Relaxed crystal structures

CsAg2I3 (Pnma), relaxed in r2SCAN+rVV10:
{"group": "Pbnm", "cell": {"a": 11.507, "b": 13.632, "c": 5.891}, "sites": [["Cs", "4c", 0.0365, 0.6859, 0.25], ["Ag", "8d", 0.1698, 0.0072, 0.0012], ["I", "4c", 0.9877, 0.1186, 0.25], ["I", "4c", 0.3378, 0.9037, 0.25], ["I", "4c", 0.745, 0.8314, 0.25]]}

CsAg2I3 (Pnma), relaxed in r2SCAN:
{"group": "Pbnm", "cell": {"a": 11.692, "b": 14.272, "c": 5.912}, "sites": [["Cs", "4c", 0.03, 0.6856, 0.25], ["Ag", "8d", 0.1679, 0.0138, 0.0008], ["I", "4c", 0.9822, 0.1137, 0.25], ["I", "4c", 0.3353, 0.9151, 0.25], ["I", "4c", 0.7447, 0.8324, 0.25]]}

CsAgI2 (P4/nmm), relaxed in r2SCAN+rVV10:
{"group": "P4/nmm", "origin": 2, "cell": {"a": 5.583, "c": 10.633}, "sites": [["Cs", "2c", 0.25, 0.25, 0.2822], ["Ag", "2c", 0.25, 0.25, 0.8994], ["I", "2a", 0.75, 0.25, 0], ["I", "2c", 0.25, 0.25, 0.6395]]}

CsAgI2 (Pcca), relaxed in r2SCAN+rVV10:
{"group": "Pcca", "cell": {"a": 7.86, "b": 10.697, "c": 7.968}, "sites": [["Cs", "4c", 0, 0.2831, 0.25], ["Ag", "4c", 0, 0.8965, 0.25], ["I", "4c", 0, 0.6384, 0.25], ["I", "4d", 0.25, 0, 0.035]]}

CsAg4I5 (P213), relaxed in r2SCAN+rVV10:
{"group": "P2_13", "cell": {"a": 11.337}, "sites": [["Cs", "4a", 0.3756, 0.3756, 0.3756], ["Ag", "4a", 0.5891, 0.5891, 0.5891], ["Ag", "12b", 0.509, 0.3037, 0.8082], ["I", "4a", 0.0151, 0.0151, 0.0151], ["I", "4a", 0.7351, 0.7351, 0.7351], ["I", "12b", 0.1271, 0.1602, 0.4103]]}

CsAg3I4 (C2/m), relaxed in r2SCAN+rVV10:
{"group": "C2/m", "cell": {"a": 21.577, "b": 6.16, "c": 8.812, "beta": 91.62}, "sites": [["Cs", "4i", 0.1974, 0, 0.2895], ["Ag", "4g", 0, 0.242, 0], ["Ag", "8j", 0.1028, 0.253, 0.7632], ["I", "4i", -0.009, 0, 0.7191], ["I", "4i", 0.6097, 0, 0.049], ["I", "4i", 0.6275, 0, 0.502], ["I", "4i", 0.2111, 0, 0.8311]]}

CsAgI2 (Cmcm), relaxed in r2SCAN+rVV10:
{"group": "Cmcm", "cell": {"a": 4.93, "b": 42.823, "c": 6.184}, "sites": [["Cs", "4c", 0, 0.0426, 0.25], ["Cs", "4c", 0, 0.2997, 0.25], ["Ag", "4c", 0, 0.4017, 0.25], ["Ag", "4c", 0, 0.1461, 0.25], ["I", "4c", 0, 0.4667, 0.25], ["I", "4c", 0, 0.2112, 0.25], ["I", "4c", 0, 0.6112, 0.25], ["I", "4c", 0, 0.8673, 0.25]]}

CsLiI2 (Cmc21), relaxed in r2SCAN+rVV10:
{"group": "Cmc2_1", "cell": {"a": 4.696, "b": 20.663, "c": 6.493}, "sites": [["Cs", "4a", 0, 0.0793, 0.25], ["Li", "4a", 0, 0.2945, 0.2887], ["I", "4a", 0, 0.4259, 0.2429], ["I", "4a", 0, 0.726, 0.2155]]}

CsLi2I3 (Cmcm), relaxed in r2SCAN:
{"group": "Cmcm", "cell": {"a": 4.663, "b": 16.525, "c": 11.536}, "sites": [["Cs", "4c", 0, 0.7451, 0.25], ["Li", "4a", 0, 0, 0], ["Li", "4c", 0, 0.466, 0.25], ["I", "8f", 0, 0.3771, 0.0522], ["I", "4c", 0, 0.0551, 0.25]]}

CsLi2I3 (Cmcm), relaxed in r2SCAN+rVV10:
{"group": "Cmcm", "cell": {"a": 4.601, "b": 16.225, "c": 11.418}, "sites": [["Cs", "4c", 0, 0.7453, 0.25], ["Li", "4a", 0, 0, 0], ["Li", "4c", 0, 0.4644, 0.25], ["I", "8f", 0, 0.3752, 0.0501], ["I", "4c", 0, 0.0553, 0.25]]}

CsLi3I4 (Cmcm), relaxed in r2SCAN:
{"group": "Cmcm", "cell": {"a": 4.593, "b": 15.648, "c": 15.709}, "sites": [["Cs", "4c", 0, 0.1131, 0.25], ["Li", "8f", 0, 0.371, 0.0454], ["Li", "4c", 0, 0.8343, 0.25], ["I", "8f", 0, 0.2575, 0.6052], ["I", "4c", 0, 0.4252, 0.25], ["I", "4a", 0, 0, 0]]}

CsAg2I3 (Cmcm), relaxed in r2SCAN:
{"group": "Cmcm", "cell": {"a": 4.693, "b": 16.284, "c": 11.885}, "sites": [["Cs", "4c", 0, 0.7539, 0.25], ["Ag", "4a", 0, 0, 0], ["Ag", "4c", 0, 0.4628, 0.25], ["I", "8f", 0, 0.3753, 0.0451], ["I", "4c", 0, 0.0635, 0.25]]}

CsAg2I3 (P21), relaxed in r2SCAN+rVV10:
{"group": "P2_1", "cell": {"a": 4.72, "b": 11.465, "c": 8.28, "beta": 102.78}, "sites": [["Cs", "2a", 0.2336, 0, 0.4995], ["Ag", "2a", 0.0313, 0.003, 0.9285], ["Ag", "2a", 0.3832, 0.2299, 0.9673], ["I", "2a", 0.1639, 0.299, 0.2586], ["I", "2a", 0.1965, 0.704, 0.2591], ["I", "2a", 0.4081, 0.4958, 0.8726]]}

CsAg2I3 (P21), relaxed in r2SCAN:
{"group": "P2_1", "cell": {"a": 4.782, "b": 11.663, "c": 8.455, "beta": 102.51}, "sites": [["Cs", "2a", 0.2213, 0, 0.496], ["Ag", "2a", 0.0224, 0.0002, 0.9313], ["Ag", "2a", 0.3694, 0.2265, 0.9668], ["I", "2a", 0.1787, 0.3021, 0.2574], ["I", "2a", 0.2029, 0.7004, 0.2511], ["I", "2a", 0.4207, 0.4948, 0.875]]}

CsAg2I3 (P-4m2), relaxed in r2SCAN+rVV10:
{"group": "P-4m2", "cell": {"a": 4.628, "c": 10.749}, "sites": [["Cs", "1d", 0, 0, 0.5], ["Ag", "2g", 0, 0.5, 0.1503], ["I", "1a", 0, 0, 0], ["I", "2f", 0.5, 0.5, 0.3027]]}
